Computed properties of CePt4 (I4/mmm)

This crystal was derived from LaAu4 (I4/mmm; itself a constructed crystal) by replacing Au by Pt, then replacing La by Ce.

Method
We optimised the atoms and lattice with plane-wave r2SCAN in VASP, keeping the symmetry. For comparison we relaxed it with PBEsol (VASP), LDA+SOC (our DFT code) and the machine-learned potential SevenNet-l3i5.

Computing times, on virtual CPUs of a shared AMD EPYC server
Method | k-points | One run
r2SCAN (VASP) | 10×10×10 | not given
PBEsol (VASP) | 10×10×10 | not given
LDA+SOC (our DFT code) | 10×10×10 | 18 s on 8 CPUs
SevenNet-l3i5 | n/a | under 1 s on 1 CPU
One run is the wall time to compute the 5-atom cell from scratch, at fixed geometry with those k-points, plus any analysis of its bands, orbitals and charges, which differs between methods.

Optical values are for the mean permittivity over polarisations, from direct transitions, broadened by 0.1 eV or more, and lack excitons, local fields and phonons. They have a k-mesh of their own (18×18×18), which can leave them a few per cent off. Free electrons have Gaussian fillings of 0.2 eV here, and an assumed damping of 0.1 eV. In tests on known metals, the reflectance of orange or red light was typically 5 points off, but up to 30 in coloured ones such as copper and gold. In tests on known crystals, the index and extinction at 193 nm were typically 0.1 off, and at times 0.6. The density of states is a broadened average over interpolated bands, and can be 20% or more from the value at the Fermi level itself.

Structure
The crystal is tetragonal, I4/mmm (No. 139), with a = 6.455 Å, c = 4.426 Å. Its sites are Ce 2a (0, 0, 0); Pt 8j (0.201, 1/2, 0).

Properties
Property | r2SCAN | PBEsol | LDA+SOC | SevenNet-l3i5
Formation energy (eV/atom) | −0.636 | −0.529 | −0.496 | −0.698
Volume per atom (Å³) | 18.44 | 17.96 | 17.62 | 18.96
Reflectance at 589 nm (%) | 61.8 | 62.2 | n/a | n/a
Refractive index at 589 nm | 4.06 | 4.03 | n/a | n/a
Extinction coefficient at 193 nm | 2.05 | 1.99 | n/a | n/a
Bulk modulus (GPa) | n/a | n/a | n/a | 168
Density of states within 0.4 eV of E_F (states/eV per atom) | 1.53 | 1.57 | 1.45 | n/a
Shear modulus (GPa) | n/a | n/a | n/a | 29

It has no band gap in r2SCAN, and the states at the Fermi level are mainly Pt d and Ce f. OptPBE-vdW in the program VASP disagrees on the density of states within 0.4 eV of E_F, giving 2.03 states/eV per atom.

Stability
At 0 K, PBEsol in our DFT code finds no imaginary vibration at the zone centre, though SevenNet-l3i5 finds a vibration that is very soft or unstable.